Relaxed structures: amorphous Fe69B17Co14

A learned potential made each cell by melting and quenching, and DFT then relaxed it at 0 K.

A cell of the glass, with its volume free (B16Co14Fe67), relaxed in r2SCAN:
97
Lattice="10.1192 0 0 0 10.1192 0 0 0 10.1192" pbc="T T T"
Fe 0.349 1.786 0.098
Fe 2.996 7.649 0.414
Co 5.286 2.128 0.485
Fe 1.578 9.879 0.459
Co 6.88 4.015 0.579
Fe 0.075 7.822 0.643
Co 4.148 10.031 0.658
Fe 0.942 5.647 0.761
Fe 5.393 6.461 1.032
Fe 7.498 7.783 1.002
Fe 9.141 3.777 1.06
Fe 9.028 9.859 1.085
Fe 6.566 0.063 1.276
B 3.792 3.319 1.288
Co 1.6 3.516 1.342
Fe 3.27 5.372 1.428
B 7.438 5.674 1.505
Fe 2.741 1.566 1.719
B 9.079 1.733 1.675
B 0.667 9.119 2.221
Fe 7.206 2.285 2.323
Fe 5.428 4.454 2.349
Fe 5.209 8.646 2.338
Fe 0.682 1 2.509
Fe 9.378 5.874 2.504
Fe 4.843 1.48 2.642
Fe 2.805 9.357 2.645
Fe 1.592 7.234 2.751
B 7.283 8.898 2.939
Fe 9.177 8.079 2.981
Co 6.757 6.762 3.069
Fe 9.685 3.101 3.155
B 1.574 2.746 3.315
Fe 7.643 4.476 3.331
Co 1.483 4.991 3.316
Fe 3.524 3.477 3.424
Fe 4.021 6.841 3.367
Fe 8.699 0.533 3.494
Fe 6.407 0.363 4.026
Fe 2.55 1.159 4.23
Co 0.657 9.316 4.341
Fe 5.979 3.06 4.395
Co 4.288 9.737 4.535
B 4.451 1.686 4.676
Fe 5.843 8.026 4.805
Fe 0.351 1.741 4.915
Fe 9.705 4.663 4.935
Fe 0.326 6.983 4.888
Fe 5.578 5.414 4.969
Fe 8.116 8.725 5.008
Co 8.095 2.406 5.075
Co 7.951 6.354 5.072
Fe 2.888 5.641 5.23
Fe 2.698 8.215 5.192
Co 1.709 3.552 5.264
B 7.609 4.389 5.412
B 7.645 0.519 5.661
Fe 4.105 3.382 5.813
B 1.488 0.277 5.861
B 4.357 6.991 5.984
Fe 5.73 1.228 6.218
Fe 9.503 0.342 6.534
Fe 3.294 1.014 6.579
Fe 9.643 3.185 6.833
Fe 1.092 5.486 6.816
Co 9.273 7.795 6.795
Co 4.704 8.992 6.879
Fe 6.489 3.883 7.029
Fe 6.337 7.015 6.987
Fe 1.264 8.772 7.049
Fe 8.638 5.526 7.319
Fe 7.107 9.347 7.293
Fe 4.374 5.292 7.353
Fe 7.599 1.628 7.537
Fe 2.413 3.461 7.496
Fe 1.219 1.33 7.828
Fe 3.187 7.4 7.854
Fe 4.714 2.58 7.983
B 9.42 1.803 8.436
Fe 0.5 6.83 8.627
Fe 3.195 9.766 8.658
Co 8.283 3.67 8.777
Fe 8.128 7.706 8.789
Fe 9.656 9.651 8.817
Fe 5.662 0.561 8.86
B 6.439 2.848 9.027
Fe 0.484 3.989 8.974
Fe 2.516 5.313 9.118
Fe 6.524 5.766 9.055
B 1.581 8.48 9.095
B 4.353 6.332 9.34
Fe 2.855 2.138 9.544
Fe 5.497 8.275 9.48
B 7.456 9.541 9.603
Fe 4.659 4.262 9.724
Fe 7.879 1.585 10.01
Fe 8.812 5.778 9.986

A cell of the glass, with its volume free (B18Co14Fe71), relaxed in r2SCAN:
103
Lattice="10.3076 0 0 0 10.3076 0 0 0 10.3076" pbc="T T T"
Co 7.634 9.461 0.115
Fe 4.601 2.367 0.309
B 5.364 4.417 0.264
Fe 2.994 4.239 0.43
Fe 1.833 2.16 0.646
Fe 4.284 6.113 0.882
Fe 1.716 6.382 0.863
B 6.755 1.077 1.062
Fe 7.118 3.219 1.125
Fe 5.144 10.149 1.055
B 0.024 0.963 1.174
Fe 5.924 7.927 1.23
Fe 9.552 2.754 1.331
Fe 3.476 8.349 1.286
B 8.478 0.869 1.382
Co 9.181 5.164 1.433
Fe 6.766 5.699 1.371
Fe 9.801 9.309 1.415
B 3.469 1.097 1.655
Co 1.863 10.195 1.658
Fe 8.328 7.591 1.808
B 1.41 8.302 1.759
Fe 1.015 4.191 2.051
Fe 4.975 4.138 2.298
Fe 0.213 7.013 2.646
Fe 3.14 2.91 2.719
Fe 7.183 9.926 2.737
Fe 5.248 1.462 2.788
Fe 1.12 1.814 3.033
Fe 2.574 5.561 3.041
Fe 4.725 6.538 3.139
Co 4.97 9.079 3.205
Fe 9.335 0.81 3.304
Fe 7.389 2.255 3.308
Fe 9.322 3.669 3.489
Co 6.819 4.706 3.523
Fe 6.773 7.441 3.527
Fe 2.572 8.023 3.592
Fe 0.749 9.524 3.609
Fe 8.685 6.033 3.749
Fe 3.187 0.36 3.792
B 0.454 5.383 3.93
Fe 8.879 8.672 4.13
B 5.415 0.17 4.641
Fe 1.334 3.644 4.591
Fe 4.026 4.461 4.644
B 2.978 2.361 4.709
B 3.525 6.532 4.869
Fe 5.176 2.269 5.097
Fe 0.305 7.212 5.169
B 9.791 0.072 5.257
Fe 7.624 0.624 5.267
Fe 5.781 6.042 5.306
Co 6.647 8.838 5.312
Fe 1.155 1.388 5.439
Co 9.295 2.36 5.415
Fe 4.252 8.625 5.368
Fe 7.19 3.632 5.57
Fe 9.577 4.796 5.667
Fe 1.619 9.401 5.762
Fe 1.762 5.515 5.9
Fe 8.059 6.902 5.922
B 2.493 7.532 5.873
Fe 3.346 0.865 6.226
B 5.112 4.246 6.488
Fe 3.107 3.474 6.554
Co 9.356 8.872 6.625
Co 5.447 0.084 6.807
Fe 3.969 6.159 6.903
Co 9.588 0.957 7.246
Co 7.288 1.864 7.248
Fe 0.789 3.342 7.199
Fe 5.815 7.721 7.253
Fe 6.887 5.266 7.365
Fe 5.044 2.392 7.645
Fe 1.189 7.77 7.588
Fe 3.364 8.949 7.613
Fe 9.917 5.926 7.724
Fe 8.851 3.538 7.824
Fe 7.488 9.87 7.812
Fe 1.587 0.419 8.086
B 3.986 0.633 8.213
Co 2.116 5.106 8.296
Fe 7.966 7.607 8.346
Co 2.708 2.501 8.709
Fe 4.394 4.49 8.681
Fe 9.748 9.6 8.976
Fe 6.65 3.54 9.117
B 1.147 6.573 9.218
Fe 3.391 7.048 9.178
Co 5.91 0.885 9.27
Fe 0.089 2.056 9.295
Fe 5.88 6.295 9.342
Fe 5.33 8.902 9.259
Fe 8.206 5.404 9.537
Fe 8.169 1.446 9.609
Fe 0.398 4.493 9.816
B 8.748 3.455 9.92
Fe 1.558 8.622 9.903
Fe 3.219 0.17 9.984
Fe 9.728 7.227 10.117
B 0.984 0.288 10.161
B 7.456 7.298 10.279

A cell of the glass, with its volume free (B16Co14Fe67), relaxed in r2SCAN:
97
Lattice="10.1365 0 0 0 10.1365 0 0 0 10.1365" pbc="T T T"
Fe 6.952 2.334 0.189
Co 2.531 3.35 0.212
B 7.331 0.187 0.279
Fe 4.964 4.605 0.33
Fe 7.391 4.741 0.612
Fe 0.714 7.368 0.633
Fe 5.788 7.011 0.669
B 6.119 9.099 0.664
Co 0.044 3.292 0.817
Co 2.406 8.956 0.806
Fe 9.076 1.083 0.874
Fe 4.613 2.094 1.009
Fe 8.172 8.705 1.03
Co 9.604 5.573 1.382
Fe 4.392 9.891 1.539
Fe 1.944 5.5 1.623
Fe 2.32 1.421 1.711
B 4.023 5.942 1.691
B 7.612 6.639 1.678
Fe 0.468 9.572 1.857
Fe 6.519 0.801 2.128
B 1.54 3.394 2.136
Fe 3.647 3.863 2.32
Fe 6.108 3.47 2.373
Fe 8.541 2.821 2.544
Fe 3.887 7.834 2.618
Co 5.753 5.838 2.781
Fe 6.583 8.31 2.772
Fe 9.114 7.579 2.886
Fe 8.557 10.116 3.037
Co 0.397 1.615 3.066
Fe 8.154 5.166 3.104
Fe 1.395 7.44 3.123
B 4.977 9.636 3.442
Fe 4.499 1.61 3.499
Co 2.578 9.916 3.48
Fe 0.602 4.698 3.647
Fe 3.228 5.774 3.812
Fe 2.274 2.711 3.933
B 6.512 4.623 4.249
Co 6.976 2.588 4.322
Fe 0.423 9.338 4.387
Fe 6.606 0.319 4.602
Fe 4.607 3.797 4.572
Fe 9.135 1.343 4.905
Fe 7.223 6.472 4.936
Fe 9.604 6.543 4.928
Fe 5.554 8.171 4.889
B 1.169 1.152 5.025
Fe 8.215 8.708 5.03
Fe 8.754 4.11 5.137
B 1.5 6.214 5.094
Fe 2.905 7.834 5.11
Fe 4.289 10.08 5.326
Fe 2.378 4.385 5.641
Fe 4.83 6.069 5.718
Fe 3.018 1.958 5.932
Fe 5.453 2.051 6.157
Fe 6.612 4.28 6.232
Co 2.168 9.846 6.161
B 8.171 0.148 6.374
Fe 0.805 7.842 6.396
Co 7.799 2.115 6.703
Fe 0.386 2.649 6.687
B 6.447 7.519 6.733
Fe 0.347 5.164 6.772
Fe 6.294 9.738 6.917
Fe 0.012 0.242 6.975
Fe 4.352 4.129 7.011
B 8.59 3.965 7.223
Fe 7.981 6.034 7.212
Fe 4.326 8.142 7.152
Fe 2.715 6.143 7.358
Fe 8.657 8.355 7.364
Fe 4.12 0.564 7.671
B 2.019 0.996 7.717
Fe 2.353 3.108 7.979
B 6.398 1.73 8.131
Fe 5.451 6.046 8.338
Co 0.308 6.992 8.439
Fe 8.05 0.378 8.549
Co 6.811 3.854 8.477
Fe 2.012 8.955 8.454
Fe 8.843 2.536 8.812
Fe 6.652 8.25 8.756
Fe 4.663 2.773 8.889
B 3.539 4.711 8.872
B 0.615 3.372 8.992
Co 9.219 4.81 8.995
Fe 0.741 1.339 9.279
Fe 1.426 5.197 9.355
Co 5.621 0.497 9.52
Fe 4.36 8.675 9.518
Fe 9.878 9.186 9.497
Fe 3.034 0.841 9.672
Fe 8.388 6.842 9.72
Fe 3.256 6.611 9.92

A cell of the glass, with its volume free (B18Co14Fe71), relaxed in r2SCAN:
103
Lattice="10.3242 0 0 0 10.3242 0 0 0 10.3242" pbc="T T T"
Fe 8.728 6.361 0.11
Fe 3.613 9.768 0.192
B 7.07 7.713 0.317
Fe 10.279 4.029 0.564
Fe 3.798 6.01 0.556
B 9.104 2.243 0.738
Fe 5.365 0.576 0.794
Co 7.888 3.979 0.871
Fe 5.283 4.229 0.878
Fe 2.41 4.002 1.024
Co 0.085 8.003 1.015
Fe 1.54 10.209 0.967
Fe 7.146 9.635 1.176
Fe 5.239 8.243 1.285
Fe 9.438 0.27 1.411
Fe 2.466 7.625 1.526
B 5.164 2.356 1.635
Fe 6.556 6.117 1.604
B 0.857 5.772 1.737
Fe 7.302 1.667 1.798
Fe 0.753 2.109 1.937
Fe 3.143 1.506 1.997
Fe 8.972 5.545 2.342
Fe 8.18 7.825 2.336
B 1.354 8.899 2.532
Co 3.576 9.556 2.573
B 4.953 5.338 2.704
Fe 9.04 3.007 2.764
Co 4.153 3.477 2.929
B 2.213 3.051 3.126
Fe 6.675 3.927 3.101
Fe 2.672 5.672 3.063
Co 4.448 7.215 3.206
Fe 5.317 0.939 3.265
Co 0.583 4.387 3.252
Co 0.345 7.019 3.276
Co 9.955 9.249 3.44
B 9.608 1.123 3.545
Fe 7.798 10.029 3.466
Fe 1.48 0.363 3.612
Fe 6.543 6.324 4.169
Fe 2.196 8.249 4.29
Fe 5.765 8.939 4.302
Fe 7.287 1.719 4.371
B 5.305 2.817 4.494
Fe 0.833 2.328 4.64
Fe 8.893 5.348 4.672
Co 2.457 4.162 4.84
Fe 4.652 4.925 4.771
Fe 3.366 2.035 4.884
Co 3.633 9.984 4.867
Fe 8.27 8.035 4.959
Fe 9.047 2.976 5.149
Fe 1.374 6.243 5.277
Fe 9.41 0.344 5.467
Co 6.761 3.759 5.534
Fe 4.059 7.145 5.588
B 7.228 10.011 5.641
Fe 0.21 8.494 5.842
Fe 5.501 1.274 5.986
B 7.522 6.19 6.098
Fe 1.777 0.548 6.189
B 4.82 3.378 6.252
Fe 0.435 4.335 6.323
B 1.908 2.827 6.421
Fe 6.306 7.905 6.528
Co 9.518 6.536 6.614
Fe 4.534 9.465 6.845
Fe 7.88 1.472 6.923
Fe 8.29 4.368 7.043
Fe 3.167 4.701 6.954
Fe 5.722 5.412 7.004
Fe 2.287 8.572 6.991
Fe 0.041 2.11 7.258
Fe 8.32 9.075 7.286
B 6.495 10.11 7.305
Fe 3.542 2.154 7.463
Fe 1.526 6.288 7.687
Co 6.214 2.893 7.776
Fe 0.006 10.117 7.903
Fe 3.989 6.978 8.049
Fe 7.74 6.83 8.217
Fe 2.261 0.391 8.644
Fe 5.034 0.711 8.642
Fe 9.822 5.1 8.638
Fe 10.193 7.747 8.567
B 3.743 9.07 8.625
Fe 1.619 3.515 8.676
Fe 4.469 4.215 8.942
Fe 8.757 2.855 9.018
B 2.773 5.299 9.089
Fe 5.977 8.886 9.111
Fe 7.089 4.679 9.183
Fe 7.651 0.633 9.274
Fe 1.96 8.273 9.477
Fe 5.725 6.479 9.606
Co 0.317 1.508 9.838
B 4.096 7.885 9.925
Fe 8.598 8.814 9.853
B 0.227 9.582 9.911
Fe 6.285 2.493 10.026
Fe 3.543 2.146 10.08
Fe 1.167 6.036 10.083
